Relaxed point defects in Zn2TeSe (R3m)

Each is one defect in a periodic cell, named by the atoms that it adds and removes. Nearby atoms may have rearranged, and its site needn't be the most stable one. Unless it was free, the lattice is the bulk crystal's, which may come from another functional.

Ge in place of one Te atom (GeSe12Te11Zn24, charge -2), relaxed in r2SCAN+rVV10:
48
Lattice="-8.3015 2.3964 -6.7703 -2.0754 -8.3875 -6.7703 -10.3769 1.1982 6.7703" pbc="T T T"
Se -10.399 -6.012 -11.106
Zn -10.348 -3.622 -10.383
Te -4.131 -7.226 -7.716
Te -14.528 -3.617 -7.744
Te -10.361 -3.614 -7.734
Te -6.188 -3.573 -7.744
Te -8.323 0.032 -7.716
Zn -12.463 -4.792 -6.764
Zn -8.255 -4.777 -6.757
Zn -16.809 -4.636 -6.828
Zn -10.368 -1.211 -6.778
Se -16.591 -4.798 -4.334
Se -12.455 -4.803 -4.336
Se -8.297 -4.799 -4.337
Se -4.126 -4.793 -4.342
Se -18.68 -1.192 -4.339
Se -14.531 -1.206 -4.345
Se -10.381 -1.214 -4.328
Se -6.216 -1.187 -4.341
Se -12.471 2.392 -4.323
Zn -14.528 -5.969 -3.58
Zn -6.229 -5.967 -3.6
Zn -16.626 -2.41 -3.617
Zn -12.474 -2.431 -3.575
Zn -8.282 -2.424 -3.596
Zn -4.139 -2.394 -3.606
Zn -14.576 1.189 -3.575
Zn -10.385 1.191 -3.596
Zn -6.228 1.229 -3.613
Zn -10.396 -6.012 -3.293
Ge -10.382 -5.999 -0.952
Te -8.32 -2.396 -0.97
Te -4.15 -2.398 -0.965
Te -10.389 1.186 -0.955
Te -6.226 1.212 -0.968
Te -14.518 1.264 -0.951
Te -12.395 -2.417 -0.949
Zn -12.238 -7.068 -0.061
Zn -10.356 -3.856 -0.067
Zn -14.487 -3.612 -0.038
Zn -6.247 -3.61 -0.036
Zn -16.598 0.043 -0.037
Zn -12.506 -0.026 -0.02
Zn -8.299 -0.017 0.001
Zn -4.15 0.009 -0.002
Se -12.447 0.001 2.44
Se -8.314 -0.003 2.431
Zn -10.362 -1.217 3.192

Ge in place of one Te atom (GeSe12Te11Zn24, charge +2), relaxed in r2SCAN+rVV10:
48
Lattice="-8.3015 2.3964 -6.7703 -2.0754 -8.3875 -6.7703 -10.3769 1.1982 6.7703" pbc="T T T"
Zn -10.277 -5.94 -13.25
Se -10.347 -5.977 -10.905
Zn -10.415 -3.548 -10.294
Te -3.928 -7.18 -7.826
Te -14.658 -3.527 -7.834
Te -6.271 -3.637 -7.699
Te -10.382 -3.546 -7.706
Te -8.165 0.161 -7.667
Zn -12.545 -4.777 -6.999
Zn -8.381 -4.861 -6.764
Zn -4.181 -4.78 -6.777
Zn -10.286 -1.136 -6.76
Zn -6.218 -1.256 -6.717
Zn -14.502 -1.169 -6.743
Zn -16.2 -5.109 -6.602
Se -12.603 -4.751 -4.584
Se -16.653 -4.79 -4.293
Se -8.408 -4.819 -4.324
Se -4.172 -4.814 -4.346
Se -6.256 -1.255 -4.286
Se -14.545 -1.158 -4.32
Se -10.374 -1.21 -4.337
Se -12.396 2.388 -4.307
Se -18.673 -1.139 -4.102
Zn -12.487 -2.417 -3.791
Zn -14.533 -6.015 -3.73
Zn -6.298 -5.985 -3.696
Zn -10.596 -5.838 -3.601
Zn -8.347 -2.455 -3.6
Zn -4.167 -2.433 -3.62
Zn -10.374 1.138 -3.566
Zn -6.221 1.108 -3.551
Zn -14.507 1.244 -3.605
Zn -16.566 -2.38 -3.545
Ge -11.27 -5.345 -1.236
Te -12.374 -2.638 -1.115
Te -4.093 -2.415 -0.984
Te -14.447 1.027 -0.962
Te -10.293 1.138 -0.958
Te -8.357 -2.5 -0.92
Te -6.108 1.11 -0.924
Zn -12.304 -0.117 0.025
Zn -8.242 -0.065 0.086
Zn -4.039 -0.078 0.052
Zn -10.3 -3.708 0.337
Se -12.439 -0.059 2.441
Se -8.274 0.1 2.526
Zn -10.318 -1.095 3.236

Ge in place of one Te atom (GeSe12Te11Zn24, charge +1, atomic moments summing to 0.6 μB), loosely relaxed in r2SCAN+rVV10:
48
Lattice="-8.3015 2.3964 -6.7703 -2.0754 -8.3875 -6.7703 -10.3769 1.1982 6.7703" pbc="T T T"
Se -10.341 -5.923 -11.016
Zn -10.385 -3.522 -10.315
Te -6.31 -3.575 -7.754
Te -4.117 -7.111 -7.742
Te -14.556 -3.634 -7.734
Te -10.384 -3.466 -7.688
Te -8.209 0.279 -7.709
Zn -16.69 -4.896 -6.853
Zn -8.385 -4.855 -6.813
Zn -4.219 -4.707 -6.774
Zn -14.541 -1.238 -6.772
Zn -6.276 -1.185 -6.775
Zn -12.437 -4.778 -6.738
Zn -10.324 -1.047 -6.742
Se -16.615 -4.79 -4.382
Se -8.288 -4.8 -4.358
Se -12.398 -4.796 -4.285
Se -4.16 -4.767 -4.328
Se -18.702 -1.17 -4.323
Se -14.533 -1.217 -4.339
Se -10.352 -1.161 -4.313
Se -6.239 -1.2 -4.326
Se -12.431 2.4 -4.32
Zn -14.513 -5.962 -3.629
Zn -10.302 -6.027 -3.572
Zn -6.22 -5.987 -3.609
Zn -16.635 -2.4 -3.633
Zn -12.448 -2.383 -3.616
Zn -8.299 -2.41 -3.598
Zn -4.156 -2.38 -3.613
Zn -14.514 1.175 -3.625
Zn -10.37 1.219 -3.591
Zn -6.197 1.188 -3.601
Ge -10.213 -6.037 -1.063
Te -8.42 -2.613 -0.958
Te -12.471 -2.369 -0.975
Te -4.158 -2.377 -0.97
Te -14.5 1.111 -0.986
Te -6.231 1.116 -0.966
Te -10.331 1.222 -0.956
Zn -10.655 -3.897 0.009
Zn -8.341 -0.155 -0.04
Zn -12.401 0.007 0.038
Zn -4.116 0.008 0.019
Zn -12.361 -6.864 0.131
Se -8.272 -0.024 2.409
Se -12.444 0.02 2.463
Zn -10.353 -1.164 3.18

Ge in place of one Te atom (GeSe25Te24Zn50), relaxed in r2SCAN+rVV10:
100
Lattice="-10.3769 -5.9911 6.7703 0 11.9822 6.7703 -10.3769 5.9911 -6.7703" pbc="T T T"
Se -10.383 5.993 -4.324
Zn -12.455 4.79 -3.58
Zn -8.303 4.795 -3.612
Zn -10.379 8.393 -3.609
Te -18.709 1.211 -0.979
Te -14.532 1.195 -0.952
Te -10.373 1.171 -0.964
Te -16.593 4.759 -0.961
Te -12.432 4.777 -0.955
Te -8.285 4.794 -0.99
Te -14.5 8.363 -0.958
Te -10.352 8.39 -0.979
Te -6.169 8.428 -0.981
Te -8.277 11.989 -0.956
Te -6.286 1.15 -0.939
Te -2.117 1.208 -0.896
Te -4.144 4.875 -0.941
Te -12.473 11.972 -0.947
Te -10.417 15.574 -0.935
Zn -16.625 0.026 0.005
Zn -12.453 0.018 0.047
Zn -4.194 -0.024 0.03
Zn -0.012 0.008 0.01
Zn -14.511 3.588 0.017
Zn -10.344 3.573 0.001
Zn -6.219 3.589 -0.002
Zn -2.105 3.621 0.028
Zn -16.553 7.144 0.028
Zn -12.418 7.178 0.012
Zn -8.256 7.194 -0.035
Zn -10.364 10.775 0.01
Zn -8.326 14.382 0.02
Se -16.606 0.016 2.442
Se -8.306 -0.046 2.422
Se -18.677 3.601 2.439
Se -10.339 3.612 2.426
Se -6.218 3.582 2.434
Se -12.421 7.188 2.437
Se -8.26 7.191 2.386
Se -4.125 7.207 2.441
Se -14.533 10.781 2.439
Se -10.371 10.769 2.446
Se -12.45 0.034 2.488
Se -4.162 -0.013 2.465
Se -14.501 3.611 2.457
Se -2.081 3.609 2.463
Se -16.583 7.179 2.465
Se -6.233 10.789 2.47
Se -12.462 14.373 2.458
Se -8.307 14.373 2.453
Zn -14.531 -1.174 3.2
Zn -10.386 -1.218 3.168
Zn -6.235 -1.232 3.179
Zn -16.585 2.416 3.158
Zn -12.395 2.448 3.194
Zn -8.303 2.366 3.152
Zn -4.155 2.391 3.185
Zn -18.672 5.992 3.178
Zn -14.484 6.011 3.18
Zn -6.222 5.99 3.154
Zn -2.061 6.003 3.193
Zn -8.302 9.539 3.191
Zn -16.603 9.581 3.166
Zn -12.458 9.568 3.164
Zn -4.164 9.589 3.2
Zn -14.538 13.171 3.187
Zn -10.383 13.163 3.178
Zn -6.228 13.187 3.206
Zn -10.32 6.029 3.277
Ge -10.213 5.926 5.663
Te -10.407 -1.178 5.809
Te -8.24 2.311 5.789
Te -12.329 2.669 5.842
Te -6.317 5.909 5.801
Te -14.447 6.049 5.837
Te -8.491 9.354 5.825
Te -16.655 9.611 5.807
Te -12.498 9.618 5.81
Te -4.226 9.552 5.829
Zn -8.506 4.695 6.735
Zn -8.364 11.821 6.749
Zn -8.321 -2.38 6.769
Zn -10.375 1.233 6.763
Zn -14.424 1.322 6.774
Zn -16.55 4.815 6.799
Zn -4.192 4.768 6.769
Zn -10.703 8.037 6.767
Zn -6.307 8.311 6.76
Zn -2.119 8.379 6.793
Zn -14.578 8.451 6.799
Zn -12.268 5.125 6.953
Se -10.366 1.206 9.218
Se -8.301 4.764 9.189
Se -14.54 8.413 9.248
Se -10.415 8.361 9.2
Se -6.245 8.356 9.207
Se -12.443 4.831 9.329
Zn -8.331 7.159 9.924
Zn -10.342 3.591 9.982
Zn -12.463 7.24 10.036

Ge in place of one Te atom (GeSe25Te24Zn50, charge -1, atomic moments summing to 0.6 μB), relaxed in r2SCAN+rVV10:
100
Lattice="-10.3769 -5.9911 6.7703 0 11.9822 6.7703 -10.3769 5.9911 -6.7703" pbc="T T T"
Zn -10.383 5.988 -6.764
Se -10.378 5.992 -4.324
Zn -12.458 4.791 -3.583
Zn -8.298 4.794 -3.588
Zn -10.374 8.391 -3.59
Te -18.692 1.191 -0.975
Te -14.538 1.209 -0.962
Te -10.374 1.201 -0.968
Te -6.239 1.198 -0.957
Te -16.602 4.785 -0.964
Te -12.446 4.8 -0.958
Te -8.291 4.806 -0.964
Te -4.148 4.812 -0.956
Te -14.525 8.394 -0.967
Te -10.361 8.394 -0.966
Te -6.19 8.409 -0.966
Te -12.476 11.971 -0.954
Te -8.271 11.972 -0.954
Te -2.095 1.19 -0.949
Te -10.394 15.563 -0.943
Zn -16.61 0 0.002
Zn -12.456 0.021 0.014
Zn -18.681 3.588 0.002
Zn -14.522 3.6 0.014
Zn -10.364 3.592 0.009
Zn -6.223 3.6 0.009
Zn -2.086 3.589 0.011
Zn -16.587 7.178 0.015
Zn -12.444 7.202 0.013
Zn -8.268 7.208 0.003
Zn -10.371 10.783 0.011
Zn -8.312 14.37 0.014
Se -16.604 0.011 2.443
Se -8.309 -0.019 2.428
Se -4.162 -0.007 2.448
Se -18.671 3.593 2.442
Se -10.358 3.608 2.426
Se -6.233 3.597 2.443
Se -12.427 7.202 2.431
Se -8.277 7.202 2.415
Se -14.552 10.791 2.429
Se -10.378 10.778 2.443
Se -6.214 10.79 2.444
Se -12.465 14.375 2.45
Se -12.453 0.018 2.456
Se -14.505 3.611 2.451
Se -2.077 3.596 2.451
Se -16.586 7.181 2.458
Se -4.144 7.195 2.454
Se -8.303 14.377 2.452
Zn -14.523 -1.192 3.183
Zn -10.383 -1.219 3.171
Zn -6.247 -1.22 3.169
Zn -16.577 2.413 3.177
Zn -12.4 2.424 3.192
Zn -8.33 2.384 3.166
Zn -4.169 2.399 3.175
Zn -18.671 5.994 3.183
Zn -14.472 6.023 3.196
Zn -6.243 6.01 3.196
Zn -2.072 5.999 3.186
Zn -16.629 9.595 3.164
Zn -12.474 9.572 3.178
Zn -8.29 9.559 3.194
Zn -4.146 9.589 3.186
Zn -14.556 13.178 3.174
Zn -10.385 13.162 3.178
Zn -6.217 13.181 3.186
Zn -10.334 6.01 3.376
Ge -10.355 6.052 5.737
Te -10.387 -1.218 5.807
Te -8.292 2.354 5.798
Te -12.42 2.456 5.827
Te -6.371 5.942 5.821
Te -14.394 5.979 5.835
Te -8.383 9.542 5.815
Te -16.619 9.58 5.804
Te -12.474 9.626 5.803
Te -4.192 9.56 5.816
Zn -8.624 4.752 6.726
Zn -10.504 8.178 6.705
Zn -14.486 1.225 6.781
Zn -10.38 1.182 6.767
Zn -16.526 4.815 6.775
Zn -4.227 4.811 6.754
Zn -12.185 4.871 6.835
Zn -14.53 8.391 6.766
Zn -6.286 8.355 6.752
Zn -2.102 8.378 6.781
Zn -8.311 11.936 6.753
Zn -4.171 11.964 6.778
Se -10.371 1.194 9.22
Se -8.326 4.772 9.193
Se -14.531 8.397 9.218
Se -10.402 8.396 9.189
Se -6.258 8.37 9.206
Se -12.441 4.797 9.262
Zn -8.359 7.165 9.918
Zn -10.367 3.598 9.97
Zn -12.437 7.203 9.959
